Relaxed surfaces of SrCu2GeS4 (I-42m)

Miller indices refer to the conventional cell with roughly a = 6.3 Å, c = 7.9 Å. A slab's termination, or an adsorbate's site, needn't be the most stable one. Unless it was free, the lattice is the bulk crystal's, which may come from another functional.

A (001) slab (6 Cu, 3 Ge, 12 S and 3 Sr atoms), relaxed in r2SCAN+rVV10:
24
Lattice="6.276 0 0 0 6.276 0 0 0 27.5829" pbc="T T F"
S 4.525 1.911 8.359
S 1.751 4.365 8.359
Cu 0 3.138 8.523
Ge 3.138 3.138 9.581
Sr 0 0 9.907
S 1.927 1.883 10.994
S 4.349 4.393 10.994
Cu 0 3.138 11.613
Cu 3.138 0 11.748
S 5.017 1.27 12.485
S 1.259 5.006 12.485
Ge 0 0 13.791
Sr 3.138 3.138 13.791
S 1.259 1.27 15.098
S 5.017 5.006 15.098
Cu 3.138 0 15.835
Cu 0 3.138 15.97
S 4.349 1.883 16.589
S 1.927 4.393 16.589
Sr 0 0 17.676
Ge 3.138 3.138 18.002
Cu 0 3.138 19.06
S 1.751 1.911 19.224
S 4.525 4.365 19.224

A (001) slab (6 Cu, 3 Ge, 12 S and 3 Sr atoms), relaxed in r2SCAN+rVV10 with the first 8 atoms held:
24
Lattice="6.276 0 0 0 6.276 0 0 0 26.8625" pbc="T T F"
Cu 3.138 0 11.761
Cu 0 3.138 11.761
S 4.4 1.876 12.481
S 1.876 4.4 12.481
Sr 0 0 13.791
Ge 3.138 3.138 13.791
S 1.876 1.876 15.102
S 4.4 4.4 15.102
S 4.852 1.424 8.372
S 1.424 4.852 8.372
Cu 3.138 0 9.071
Cu 0 3.138 9.071
Ge 0 0 9.51
Sr 3.138 3.138 10.079
S 1.242 1.242 10.956
S 5.034 5.034 10.956
Cu 3.138 0 15.903
Cu 0 3.138 15.903
S 5.04 1.236 16.386
S 1.236 5.04 16.386
Sr 3.138 3.138 17.772
Ge 0 0 17.903
S 1.299 1.299 18.973
S 4.977 4.977 18.973
